Relaxed crystal structures

Rh2Sn6Ge (P63/mmc), relaxed in r2SCAN:
{"group": "P6_3/mmc", "cell": {"a": 4.394, "c": 25.356}, "sites": [["Rh", "4f", "1/3", "2/3", 0.5744], ["Sn", "4e", 0, 0, 0.1118], ["Sn", "4f", "1/3", "2/3", 0.0353], ["Sn", "4f", "1/3", "2/3", 0.6863], ["Ge", "2c", "1/3", "2/3", 0.25]]}

Rh2Sn6Ge (P-3m1), relaxed in r2SCAN:
{"group": "P-3m1", "cell": {"a": 4.465, "c": 25.235}, "sites": [["Sn", "2d", "1/3", "2/3", 0.0357], ["Rh", "2d", "2/3", "1/3", 0.074], ["Sn", "2c", 0, 0, 0.1111], ["Sn", "2d", "2/3", "1/3", 0.1821], ["Rh", "2c", 0, 0, 0.2236], ["Sn", "2d", "1/3", "2/3", 0.2545], ["Ge", "2c", 0, 0, 0.326], ["Sn", "2d", "2/3", "1/3", 0.366], ["Sn", "2d", "2/3", "1/3", 0.4789]]}

Rh2Sn6Ge (P-3m1), relaxed in r2SCAN:
{"group": "P-3m1", "cell": {"a": 4.494, "c": 26.173}, "sites": [["Sn", "2d", "1/3", "2/3", 0.0347], ["Rh", "2d", "2/3", "1/3", 0.0708], ["Sn", "2c", 0, 0, 0.1019], ["Sn", "2d", "2/3", "1/3", 0.1759], ["Rh", "2c", 0, 0, 0.2035], ["Sn", "2d", "1/3", "2/3", 0.2378], ["Ge", "2d", "1/3", "2/3", 0.3397], ["Sn", "2d", "2/3", "1/3", 0.3708], ["Sn", "2d", "2/3", "1/3", 0.4804]]}

Rh2Sn6Ge (C2/m), relaxed in r2SCAN:
{"group": "C2/m", "cell": {"a": 6.284, "b": 40.318, "c": 6.306, "beta": 90.77}, "sites": [["Rh", "4g", 0, 0.0362, 0], ["Rh", "4h", 0.5, 0.0363, 0.5], ["Sn", "4i", 0.1608, 0, 0.3395], ["Sn", "4i", 0.3378, 0, 0.836], ["Sn", "8j", 0.3235, 0.0717, 0.1751], ["Sn", "8j", 0.1795, 0.0741, 0.6828], ["Ge", "8j", 0.7626, 0.1443, 0.2435], ["Sn", "8j", 0.6971, 0.1405, 0.6976], ["Rh", "4g", 0.5, 0.1773, 0], ["Rh", "4h", 0, 0.1779, 0.5], ["Sn", "8j", 0.6726, 0.2161, 0.3237], ["Sn", "8j", 0.8275, 0.2138, 0.8273]]}

Rh2Sn6Ge (P-3m1), relaxed in r2SCAN:
{"group": "P-3m1", "cell": {"a": 4.468, "c": 102.039}, "sites": [["Rh", "2d", "2/3", "1/3", 0.0181], ["Rh", "2c", 0, 0, 0.0542], ["Rh", "2d", "1/3", "2/3", 0.0903], ["Rh", "2d", "2/3", "1/3", 0.1265], ["Rh", "2c", 0, 0, 0.1626], ["Rh", "2d", "1/3", "2/3", 0.1987], ["Rh", "2d", "2/3", "1/3", 0.2351], ["Rh", "2c", 0, 0, 0.2723], ["Sn", "2d", "1/3", "2/3", 0.0089], ["Sn", "2c", 0, 0, 0.0272], ["Sn", "2d", "2/3", "1/3", 0.0451], ["Sn", "2d", "1/3", "2/3", 0.0633], ["Sn", "2c", 0, 0, 0.0812], ["Sn", "2d", "2/3", "1/3", 0.0995], ["Sn", "2d", "1/3", "2/3", 0.1173], ["Sn", "2c", 0, 0, 0.1356], ["Sn", "2d", "2/3", "1/3", 0.1534], ["Sn", "2d", "1/3", "2/3", 0.1717], ["Sn", "2c", 0, 0, 0.1896], ["Sn", "2d", "2/3", "1/3", 0.2079], ["Sn", "2d", "1/3", "2/3", 0.2257], ["Sn", "2c", 0, 0, 0.2442], ["Sn", "2d", "2/3", "1/3", 0.2618], ["Sn", "2d", "1/3", "2/3", 0.2794], ["Ge", "2c", 0, 0, 0.2975], ["Sn", "2d", "2/3", "1/3", 0.3074], ["Ge", "2d", "2/3", "1/3", 0.3335], ["Sn", "2d", "1/3", "2/3", 0.3416], ["Ge", "2d", "1/3", "2/3", 0.3678], ["Sn", "2c", 0, 0, 0.3759], ["Ge", "2c", 0, 0, 0.402], ["Sn", "2d", "2/3", "1/3", 0.4101], ["Sn", "2d", "2/3", "1/3", 0.4379], ["Sn", "2d", "1/3", "2/3", 0.4482], ["Sn", "2d", "1/3", "2/3", 0.4759], ["Sn", "2c", 0, 0, 0.4862]]}

Rh2Sn6Ge (P-3m1), no spin, relaxed in r2SCAN:
{"group": "P-3m1", "cell": {"a": 4.439, "c": 25.813}, "sites": [["Sn", "2d", "1/3", "2/3", 0.0344], ["Rh", "2d", "2/3", "1/3", 0.0736], ["Sn", "2c", 0, 0, 0.1089], ["Sn", "2d", "2/3", "1/3", 0.1797], ["Rh", "2c", 0, 0, 0.2207], ["Ge", "2d", "1/3", "2/3", 0.2395], ["Sn", "2c", 0, 0, 0.3242], ["Sn", "2d", "2/3", "1/3", 0.3696], ["Sn", "2d", "2/3", "1/3", 0.4789]]}

Rh2Sn6Ge (P-3m1), no spin, relaxed in r2SCAN:
{"group": "P-3m1", "cell": {"a": 4.467, "c": 25.126}, "sites": [["Sn", "2d", "1/3", "2/3", 0.0356], ["Rh", "2d", "2/3", "1/3", 0.0748], ["Sn", "2c", 0, 0, 0.1114], ["Sn", "2d", "2/3", "1/3", 0.1832], ["Rh", "2c", 0, 0, 0.2257], ["Sn", "2d", "1/3", "2/3", 0.2535], ["Sn", "2c", 0, 0, 0.3363], ["Ge", "2d", "2/3", "1/3", 0.3734], ["Sn", "2d", "2/3", "1/3", 0.4787]]}

Rh2Sn6Ge (Pcca), relaxed in r2SCAN:
{"group": "Pcca", "cell": {"a": 6.247, "b": 20.348, "c": 6.257}, "sites": [["Ge", "4d", 0.25, 0, -0.0002], ["Rh", "4c", 0, 0.0668, 0.25], ["Sn", "8f", 0.3239, 0.1408, 0.4274], ["Sn", "8f", 0.8158, 0.2812, 0.4354], ["Rh", "4c", 0.5, 0.3561, 0.25], ["Sn", "8f", 0.6809, 0.4299, 0.5699]]}

Rh2Sn6Ge (Pmmn), relaxed in r2SCAN:
{"group": "Pmmn", "origin": 2, "cell": {"a": 4.388, "b": 6.353, "c": 60.042}, "sites": [["Rh", "2a", 0.25, 0.25, 0.019], ["Rh", "2a", 0.25, 0.25, 0.0946], ["Rh", "2a", 0.25, 0.25, 0.1704], ["Rh", "2a", 0.25, 0.25, 0.3915], ["Rh", "2a", 0.25, 0.25, 0.6513], ["Rh", "2a", 0.25, 0.25, 0.7902], ["Rh", "2a", 0.25, 0.25, 0.8674], ["Rh", "2a", 0.25, 0.25, 0.9432], ["Sn", "4e", 0.25, 0.0036, 0.0568], ["Sn", "4e", 0.25, 0.0039, 0.1324], ["Sn", "4e", 0.25, 0.0041, 0.9054], ["Sn", "4e", 0.25, 0.0043, 0.9811], ["Sn", "4e", 0.25, 0.0075, 0.208], ["Sn", "4e", 0.25, 0.0073, 0.8296], ["Sn", "4e", 0.25, 0.0134, 0.6113], ["Sn", "4e", 0.25, 0.0125, 0.3516], ["Sn", "4e", 0.25, 0.5147, 0.2794], ["Sn", "4e", 0.25, 0.5192, 0.686], ["Sn", "4e", 0.25, 0.5201, 0.755], ["Sn", "4e", 0.25, 0.5237, 0.4276], ["Ge", "4e", 0.25, 0.0586, 0.5088], ["Ge", "4e", 0.25, 0.5584, 0.5475]]}

Rh2Sn6Ge (Pmmn), relaxed in PBEsol:
{"group": "Pmmn", "origin": 2, "cell": {"a": 4.387, "b": 6.309, "c": 59.623}, "sites": [["Rh", "2a", 0.25, 0.25, 0.019], ["Rh", "2a", 0.25, 0.25, 0.0948], ["Rh", "2a", 0.25, 0.25, 0.1706], ["Rh", "2a", 0.25, 0.25, 0.3909], ["Rh", "2a", 0.25, 0.25, 0.651], ["Rh", "2a", 0.25, 0.25, 0.7901], ["Rh", "2a", 0.25, 0.25, 0.8673], ["Rh", "2a", 0.25, 0.25, 0.9431], ["Sn", "4e", 0.25, 0.003, 0.0569], ["Sn", "4e", 0.25, 0.0031, 0.1327], ["Sn", "4e", 0.25, 0.0034, 0.9052], ["Sn", "4e", 0.25, 0.0036, 0.9811], ["Sn", "4e", 0.25, 0.007, 0.2084], ["Sn", "4e", 0.25, 0.0065, 0.8293], ["Sn", "4e", 0.25, 0.0116, 0.6114], ["Sn", "4e", 0.25, 0.0112, 0.3513], ["Sn", "4e", 0.25, 0.5116, 0.2795], ["Sn", "4e", 0.25, 0.5174, 0.6861], ["Sn", "4e", 0.25, 0.5184, 0.7546], ["Sn", "4e", 0.25, 0.5224, 0.4269], ["Ge", "4e", 0.25, 0.0572, 0.5088], ["Ge", "4e", 0.25, 0.5563, 0.548]]}
